Relaxed structures: amorphous In74Si15Sn11 oxide

A learned potential made each cell by melting and quenching, and DFT then relaxed it at 0 K.

A cell of the glass, with its volume free (In28O62Si6Sn4), relaxed in r2SCAN+rVV10:
100
Lattice="10.9093 0 0 0 10.9093 0 0 0 10.9093" pbc="T T T"
O 7.425 6.573 0.109
In 3.466 8.483 0.097
In 6.924 2.472 0.334
O 10.41 3.427 0.448
In 8.967 5.049 0.541
O 8.269 9.104 0.579
O 5.19 3.783 0.768
O 5.313 9.272 0.794
O 0.385 0.802 0.945
O 4.434 6.704 0.861
O 2.101 4.567 1.108
Si 0.451 7.661 1.1
O 2.529 10.025 1.08
O 10.872 9.216 1.406
Sn 3.309 2.973 1.481
O 10.09 6.673 1.456
In 6.808 7.941 1.643
Si 1.09 10.402 1.647
In 8.731 10.733 1.645
O 7.83 3.755 1.834
O 6.912 1.105 1.92
O 4.163 1.299 2.154
Sn 5.438 10.685 2.158
In 10.877 2.645 2.346
In 3.087 6.074 2.372
O 1.424 7.297 2.372
In 5.919 4.659 2.507
O 9.491 1.195 2.981
O 1.924 2.41 2.95
O 3.878 4.228 3.037
O 6.833 6.397 3.022
O 7.068 9.57 3.009
O 1.19 10.582 3.306
In 7.816 2.31 3.539
O 10.464 4.371 3.509
In 10.704 6.422 3.671
O 4.493 10.076 3.789
In 3.031 0.668 3.939
O 4.244 6.595 4.19
O 6.458 3.76 4.252
O 1.81 5.83 4.63
In 2.424 3.74 4.702
O 10.341 8.229 4.683
O 6.723 0.904 4.838
O 2.424 8.415 4.775
O 3.824 2.174 5.061
In 6.694 5.782 5.079
Si 2.975 6.955 5.136
Sn 0.887 9.558 5.122
In 6.14 9.702 5.058
O 8.89 5.969 5.194
O 8.655 2.651 5.444
O 0.688 2.777 5.575
In 10.043 4.131 5.622
In 5.657 2.434 5.798
O 2.161 0.168 5.874
O 6.51 7.646 5.946
In 8.602 0.784 6.22
In 8.773 7.908 6.153
O 7.88 9.773 6.276
O 10.44 10.516 6.273
O 5.922 4.462 6.629
O 3.336 6.88 6.734
O 2.78 3.861 6.765
O 4.741 9.839 6.756
O 1.258 9.031 7.244
In 1.689 2.166 7.294
O 0.141 6.194 7.295
O 6.996 1.719 7.543
O 9.22 4.312 7.628
Sn 2.96 10.27 7.596
In 4.02 5.058 7.746
In 5.398 8.155 7.767
Si 10.734 10.215 7.92
O 8.537 6.814 8.031
In 7.243 3.749 8.05
O 3.616 1.248 8.166
Si 9.787 5.745 8.187
O 9.487 0.488 8.321
In 1.648 7.288 8.365
O 1.102 0.236 8.508
O 5.441 6.323 8.648
O 10.14 8.924 8.717
O 0.617 2.951 8.886
O 4.949 3.478 8.943
O 3.436 8.767 8.931
O 6.819 9.172 8.949
In 7.3 0.227 9.045
O 2.561 5.63 9.196
Si 4.305 2.053 9.442
In 8.446 8.108 9.709
O 10.206 5.692 9.764
In 10.464 1.599 10.004
O 7.471 4.113 10.037
O 5.585 1.204 10.068
In 1.151 4.479 10.179
In 5.65 5.466 10.444
O 3.092 2.314 10.501
O 8.476 1.088 10.662
O 1.352 7.612 10.66

A cell of the glass, with its volume free (In28O62Si6Sn4), relaxed in r2SCAN+rVV10:
100
Lattice="10.9219 0 0 0 10.9219 0 0 0 10.9219" pbc="T T T"
O 7.051 9.796 0.03
O 4.661 0.104 0.524
O 9.189 4.586 0.513
O 2.398 6.885 0.489
O 6.95 6.602 0.613
O 9.791 7.655 0.581
O 1.442 9.808 0.76
O 4.825 8.595 0.963
Si 0.11 10.725 1.03
In 2.627 4.701 1.141
Si 5.764 9.937 1.053
O 0.504 1.401 1.199
In 9.683 2.722 1.177
O 7.908 1.626 1.306
O 4.426 5.881 1.633
O 3.789 2.882 1.666
In 9.93 5.993 1.841
In 3.347 7.688 2.177
O 0.945 5.397 2.402
In 6.446 5.756 2.407
O 10.28 10.437 2.442
O 6.325 10.295 2.53
In 7.634 1.197 3.316
Sn 3.734 1.776 3.318
O 9.582 2.448 3.272
O 8.484 5.332 3.347
In 0.399 1.307 3.467
O 1.933 2.649 3.531
O 3.443 10.755 3.482
O 5.714 1.978 3.614
O 1.79 8.115 3.561
O 9.943 7.249 3.732
O 7.164 7.389 3.691
O 4.423 8.169 3.948
O 5.648 4.867 4.119
In 10.007 9.317 4.245
In 6.282 9.176 4.288
In 0.985 6.322 4.426
Si 8.462 6.777 4.511
O 8.24 10.513 4.501
O 0.801 10.451 4.644
Sn 2.701 9.461 4.78
In 9.224 3.865 4.879
O 2.733 5.39 5.106
O 7.66 2.605 5.216
In 4.519 6.357 5.206
O 3.83 2.35 5.331
Sn 5.744 3.195 5.294
O 0.123 4.62 5.282
In 1.872 3.481 5.55
O 0.371 1.858 5.587
O 8.685 8.175 5.614
O 8.457 5.743 5.848
O 6.074 10.052 6.16
Si 0.654 0.421 6.313
O 0.581 7.468 6.31
O 3.371 8.314 6.313
O 5.934 7.268 6.37
O 2.283 10.84 6.402
O 10.248 10.332 6.534
O 5.101 4.637 6.659
In 8.09 10.178 6.667
O 5.67 2.079 7.169
In 3.733 1.148 7.283
In 9.71 7.142 7.27
O 2.638 2.961 7.613
In 6.778 5.888 7.659
In 5.147 8.809 7.658
In 2.064 7.7 7.799
O 0.571 0.944 7.948
O 7.632 3.568 8.02
O 7.913 0.799 8.185
Si 6.901 2.127 8.231
O 0.031 4.154 8.239
Sn 3.966 4.347 8.331
O 2.379 5.591 8.268
O 8.951 8.891 8.416
O 4.489 10.619 8.487
O 8.579 6.129 8.726
In 10.488 10.25 8.713
O 6.408 7.815 9.017
Si 0.976 5.196 9.057
O 0.3 6.673 9.103
O 1.287 9.183 9.098
O 5.433 5.361 9.162
O 3.69 8.087 9.206
In 1.012 2.379 9.381
In 9.099 4.185 9.36
O 6.341 2.005 9.775
O 2.672 1.217 9.851
O 9.756 2.244 9.994
In 3.13 10.081 10.027
O 3.628 3.834 10.203
In 8.086 7.866 10.241
In 8.015 0.662 10.425
O 1.13 4.365 10.466
In 5.047 6.913 10.511
O 9.954 10.519 10.716
In 4.439 2.05 10.793
In 0.775 7.937 10.806

A cell of the glass, with its volume free (In28O62Si6Sn4), relaxed in r2SCAN+rVV10:
100
Lattice="10.8011 0 0 0 10.8011 0 0 0 10.8011" pbc="T T T"
In 6.486 6.605 0.05
O 9.502 2.79 0.198
In 5.001 9.902 0.338
O 0.529 0.003 0.639
In 8.01 1.433 0.559
O 1.363 3.026 0.757
O 8.536 8.851 0.961
O 3.11 10.401 1.063
In 2.633 4.569 1.269
O 5.706 8.096 1.304
O 6.544 0.083 1.366
O 7.37 5.359 1.369
O 4.771 2.302 1.517
In 9.249 4.531 1.527
O 0.525 8.015 1.564
O 4.493 5.472 1.704
In 0.425 1.692 1.979
O 9.239 0.718 2.22
In 10.169 9.622 2.197
In 5.911 4.139 2.353
O 7.304 2.607 2.47
O 1.276 5.717 2.489
O 2.939 7.926 2.499
In 7.087 9.168 2.611
Si 1.436 7.312 2.747
O 10.15 3.156 2.96
In 5.708 1.208 3.065
In 4.797 7.008 3.1
In 2.809 9.968 3.248
O 2.235 3.42 3.329
O 4.872 10.175 3.306
O 0.829 10.79 3.373
O 9.315 5.551 3.583
O 8.89 8.992 3.757
In 8.637 1.989 3.941
O 4.841 2.912 4.086
In 0.413 4.537 4.065
O 6.158 5.282 4.114
O 6.232 8.079 4.2
Si 3.236 2.653 4.346
O 1.039 7.764 4.26
O 2.912 1.076 4.396
O 7.124 0.315 4.477
O 3.619 6.022 4.556
Sn 7.91 5.442 5.024
O 3.196 9.137 5.168
In 0.989 0.806 5.379
O 8.391 3.515 5.449
In 5.274 9.599 5.393
O 9.582 0.845 5.476
Sn 8.518 9.904 5.473
O 0.376 2.863 5.714
Sn 2.64 7.263 5.742
In 4.712 4.688 5.846
O 0.745 5.739 5.75
O 3.081 3.206 5.88
O 8.407 7.006 6.2
In 10.465 7.341 6.515
O 10.095 9.351 6.581
O 6.56 5.246 6.752
O 4.732 7.942 6.82
O 7.077 9.544 6.832
In 1.42 4.225 6.947
O 4.679 0.265 7.036
In 9.347 2.435 7.03
O 1.937 0.213 7.142
O 3.102 5.672 7.095
O 1.678 8.123 7.29
In 6.608 7.342 7.594
O 4.813 3.486 7.816
O 7.425 2.163 7.911
In 3.411 9.351 7.853
In 3.427 1.771 7.961
In 6.378 0.25 8.322
O 10.322 3.973 8.336
In 0.325 10.139 8.254
O 10.312 1.219 8.427
Sn 6.633 3.962 8.492
O 10.496 6.535 8.464
O 2.151 3.341 8.592
In 3.566 5.155 9.041
O 8.122 5.18 9.055
Si 9.725 5.276 9.157
O 5.59 5.853 9.155
O 5.068 9.357 9.189
O 7.541 7.919 9.487
O 10.04 8.933 9.63
O 2.165 0.955 9.677
In 0.525 2.509 9.739
O 1.907 9.212 9.722
O 4.875 1.199 9.77
O 7.896 10.59 9.786
Si 8.498 9.091 10.141
In 0.721 7.361 10.274
O 6.517 3.066 10.432
O 2.297 6.03 10.436
O 3.933 3.718 10.482
Si 4.976 2.525 10.729
O 10.172 5.559 10.717
Si 1.961 10.547 10.715

A cell of the glass, with its volume free (In28O62Si6Sn4), relaxed in r2SCAN+rVV10:
100
Lattice="10.8899 0 0 0 10.8899 0 0 0 10.8899" pbc="T T T"
O 5.471 9.992 0.195
O 2.893 8.868 0.294
O 6.963 2.414 0.41
O 2.427 5.563 0.393
O 7.938 10.572 0.532
O 9.854 2.724 0.7
In 5.122 3.18 0.937
In 0.976 4.134 0.855
O 7.288 8.056 0.929
In 3.515 10.744 1.019
Si 6.808 9.549 1.132
O 0.036 8.443 1.305
In 9.462 0.812 1.384
O 7.53 5.615 1.437
In 3.29 7.053 1.525
In 9.294 7.041 1.6
In 8.34 3.69 1.734
O 4.49 1.445 1.995
O 10.288 5.115 2.054
O 1.86 0.16 2.235
O 4.646 4.554 2.393
O 1.966 3.21 2.631
O 6.601 9.797 2.731
O 7.901 1.57 2.949
Sn 0.695 9.49 2.892
O 2.4 8.489 2.99
O 10.176 0.008 3.055
O 4.719 7.3 3.085
In 6.163 5.734 3.285
O 2.136 5.923 3.263
In 5.981 0.848 3.355
O 7.315 4.017 3.502
O 9.189 7.988 3.465
In 2.722 1.411 3.676
Sn 3.236 4.341 3.889
In 0.141 4.654 3.971
O 4.211 10.753 4.11
O 10.035 2.812 4.238
In 7.382 8.484 4.336
Sn 3.047 7.342 4.496
O 4.126 2.72 4.7
Sn 8.085 2.627 4.785
O 0.439 9.564 4.917
In 10.655 0.797 4.988
O 6.765 6.665 5.101
O 1.698 4.064 5.194
O 9.817 5.79 5.2
O 4.09 5.718 5.251
O 6.419 1.431 5.387
In 10.291 7.796 5.399
O 1.724 1.119 5.52
O 6.11 9.619 5.535
Si 4.54 10.042 5.527
O 1.422 7.142 5.772
O 3.655 8.73 5.818
O 8.928 1.102 5.975
O 7.436 3.802 6.237
O 8.586 8.867 6.195
In 4.927 2.372 6.621
In 7.459 10.806 6.654
O 4.302 0.211 6.768
In 5.543 6.281 6.754
In 8.97 4.925 6.893
In 1.503 3.617 7.136
In 2.254 0.121 7.344
O 10.407 3.52 7.465
O 5.317 4.33 7.626
In 2.086 7.25 7.684
O 9.792 6.582 7.895
O 0.421 0.736 8.033
O 2.891 2.235 7.978
O 4.16 7.123 8.148
O 2.296 5.197 8.159
In 8.336 8.319 8.269
O 6.878 6.884 8.394
O 6.102 2.162 8.529
O 2.397 9.256 8.513
O 6.915 10.044 8.504
Si 6.431 3.776 8.755
O 9.975 9.464 8.758
O 8.009 4.153 8.864
Si 10.252 0.135 9.083
O 8.969 1.158 9.134
In 9.884 3.069 9.419
Si 10.33 6.394 9.447
O 0.826 7.247 9.461
In 3.735 5.324 9.644
In 4.325 8.692 9.563
Si 2.661 2.168 9.653
In 6.971 0.792 9.889
O 3.047 0.652 10.039
O 1.192 2.747 10.036
O 5.797 4.569 10.088
O 10.569 4.943 10.079
O 3.689 3.214 10.336
O 9.11 7.09 10.302
In 0.946 9.093 10.37
In 6.841 6.426 10.496
O 10.844 0.064 10.634
O 4.782 6.975 10.763

A cell of the glass, with its volume free (In28O60Si5Sn4), relaxed in r2SCAN+rVV10:
97
Lattice="10.7216 0 0 0 10.7216 0 0 0 10.7216" pbc="T T T"
O 10.059 5.677 0.017
In 5.385 2.231 0.236
O 8.841 3.242 0.174
In 10.193 7.86 0.228
O 3.533 5.34 0.449
In 2.779 10.131 0.506
In 8.977 1.081 0.562
In 1.628 5.414 1.096
O 4.301 8.594 1.09
O 9.359 9.662 1.183
O 6.945 1.148 1.342
O 1.943 3.163 1.28
O 3.969 1.063 1.372
In 5.245 5.452 1.474
In 8.747 4.803 1.601
In 6.074 9.926 1.739
O 5.243 3.353 2.134
O 10.221 1.397 2.17
O 7.125 5.824 2.247
O 1.9 9.405 2.234
O 9.746 7.452 2.347
O 0.015 4.878 2.468
Si 8.997 8.912 2.599
Sn 3.512 2.494 2.807
O 7.42 8.629 2.799
O 2.043 6.648 3.021
Sn 3.406 8.331 3.077
In 0.714 0.065 3.168
In 6.816 2.208 3.235
O 4.682 6.724 3.157
O 8.415 3.523 3.341
In 10.61 2.999 3.425
O 4.728 9.809 3.36
O 1.771 1.995 3.716
O 9.749 9.638 3.844
In 0.106 6.513 3.918
O 7.33 0.377 4.034
In 6.673 6.898 3.971
O 3.416 3.972 4.21
O 4.89 1.779 4.289
In 3.322 5.922 4.775
O 1.783 10.513 4.906
O 0.094 4.646 5.11
In 5.698 10.456 5.139
O 9.804 1.989 5.152
O 3.03 7.975 5.206
O 8.111 5.825 5.292
In 8.866 0.087 5.428
O 5.959 8.254 5.416
In 5.031 3.538 5.647
In 8.7 3.82 5.594
O 5.3 5.63 5.647
O 0.236 7.614 5.591
In 2.229 1.629 5.811
O 6.918 2.882 6.087
In 1.246 9.317 6.426
Si 0.827 4.544 6.582
O 2.292 5.258 6.607
O 4.22 10.395 6.585
O 8.264 8.187 6.799
In 4.335 8.326 6.815
O 7.236 0.079 6.874
O 1.01 2.985 6.941
In 6.883 6.618 6.863
O 3.725 2.658 6.991
O 10.142 10.313 6.972
In 9.964 7.305 7.404
O 1.836 0.488 7.641
O 10.425 5.228 7.613
O 9.103 2.965 7.809
In 7.338 1.87 7.94
In 10.649 1.323 8.119
O 1.186 7.963 8.072
O 5.982 8.154 8.127
In 3.854 0.874 8.289
O 5.223 4.925 8.276
In 3.256 4.32 8.475
In 7.838 9.465 8.511
O 7.757 5.331 8.662
O 3.588 7.372 8.731
O 5.686 1.57 9.052
Si 2.033 7.137 9.188
O 9.255 8.112 9.23
O 8.828 0.647 9.254
Sn 9.607 4.276 9.31
O 1.755 5.53 9.301
Si 6.306 5.198 9.449
O 3.852 9.908 9.505
O 0.51 2.942 9.634
O 3.144 2.551 9.723
Sn 5.08 8.283 9.93
O 5.99 6.528 10.367
O 6.631 9.457 10.455
Si 1.726 2.353 10.585
O 6.305 4.065 10.586
O 1.323 0.784 10.701
O 1.572 7.715 10.677
